Relaxed crystal structures

NaMnBi (P4/nmm), relaxed in r2SCAN:
{"group": "P4/nmm", "origin": 1, "cell": {"a": 4.538, "c": 7.652}, "sites": [["Mn", "2a", 0, 0, 0], ["Bi", "2c", 0, 0.5, 0.2271], ["Na", "2c", 0, 0.5, 0.657]]}

Ca2MnTe3 (P-3m1), relaxed in r2SCAN:
{"group": "P-3m1", "cell": {"a": 4.384, "c": 10.775}, "sites": [["Mn", "1a", 0, 0, 0], ["Te", "2d", "1/3", "2/3", 0.1472], ["Ca", "2d", "2/3", "1/3", 0.3254], ["Te", "1b", 0, 0, 0.5]]}

Bi2Mn2Te5 (P-3m1), relaxed in r2SCAN:
{"group": "P-3m1", "cell": {"a": 4.286, "c": 17.693}, "sites": [["Te", "1a", 0, 0, 0], ["Mn", "2d", "1/3", "2/3", 0.0933], ["Te", "2d", "2/3", "1/3", 0.1813], ["Bi", "2c", 0, 0, 0.3039], ["Te", "2d", "1/3", "2/3", 0.403]]}

Ca4MnTe5 (R-3m), relaxed in r2SCAN:
{"group": "R-3m", "cell": {"a": 4.438, "c": 108.828}, "sites": [["Te", "3a", 0, 0, 0], ["Mn", "6c", 0, 0, 0.3483], ["Te", "6c", 0, 0, 0.6959], ["Ca", "6c", 0, 0, 0.0467], ["Te", "6c", 0, 0, 0.3972], ["Ca", "6c", 0, 0, 0.7477], ["Te", "6c", 0, 0, 0.0981], ["Ca", "6c", 0, 0, 0.4486], ["Te", "6c", 0, 0, 0.7991], ["Ca", "6c", 0, 0, 0.1495], ["Te", "3b", 0, 0, 0.5]]}

Sr4MnTe5 (R-3m), relaxed in r2SCAN:
{"group": "R-3m", "cell": {"a": 4.619, "c": 113.576}, "sites": [["Te", "3a", 0, 0, 0], ["Mn", "6c", 0, 0, 0.3473], ["Te", "6c", 0, 0, 0.6937], ["Sr", "6c", 0, 0, 0.0448], ["Te", "6c", 0, 0, 0.3955], ["Sr", "6c", 0, 0, 0.7463], ["Te", "6c", 0, 0, 0.097], ["Sr", "6c", 0, 0, 0.4478], ["Te", "6c", 0, 0, 0.7985], ["Sr", "6c", 0, 0, 0.1493], ["Te", "3b", 0, 0, 0.5]]}

Sr4MnTe5 (R-3m), relaxed in r2SCAN:
{"group": "R-3m", "cell": {"a": 4.711, "c": 115.084}, "sites": [["Te", "3a", 0, 0, 0], ["Mn", "6c", 0, 0, 0.6769], ["Te", "6c", 0, 0, 0.6989], ["Sr", "6c", 0, 0, 0.0482], ["Te", "6c", 0, 0, 0.3985], ["Sr", "6c", 0, 0, 0.7488], ["Te", "6c", 0, 0, 0.099], ["Sr", "6c", 0, 0, 0.4493], ["Te", "6c", 0, 0, 0.7995], ["Sr", "6c", 0, 0, 0.1498], ["Te", "3b", 0, 0, 0.5]]}

Pb4MnTe5 (R-3m), relaxed in r2SCAN:
{"group": "R-3m", "cell": {"a": 4.512, "c": 111.653}, "sites": [["Te", "3a", 0, 0, 0], ["Mn", "6c", 0, 0, 0.3477], ["Te", "6c", 0, 0, 0.6945], ["Pb", "6c", 0, 0, 0.0456], ["Te", "6c", 0, 0, 0.3962], ["Pb", "6c", 0, 0, 0.7468], ["Te", "6c", 0, 0, 0.0975], ["Pb", "6c", 0, 0, 0.4481], ["Te", "6c", 0, 0, 0.7987], ["Pb", "6c", 0, 0, 0.1494], ["Te", "3b", 0, 0, 0.5]]}

Pb4MnTe5 (P-3m1), relaxed in r2SCAN:
{"group": "P-3m1", "cell": {"a": 4.509, "c": 37.334}, "sites": [["Te", "1a", 0, 0, 0], ["Mn", "2d", "1/3", "2/3", 0.0422], ["Te", "2d", "2/3", "1/3", 0.0828], ["Pb", "2d", "1/3", "2/3", 0.1377], ["Te", "2c", 0, 0, 0.1894], ["Pb", "2d", "2/3", "1/3", 0.2412], ["Te", "2d", "1/3", "2/3", 0.2929], ["Pb", "2c", 0, 0, 0.3447], ["Te", "2d", "2/3", "1/3", 0.3965], ["Pb", "2d", "1/3", "2/3", 0.4482], ["Te", "1b", 0, 0, 0.5]]}
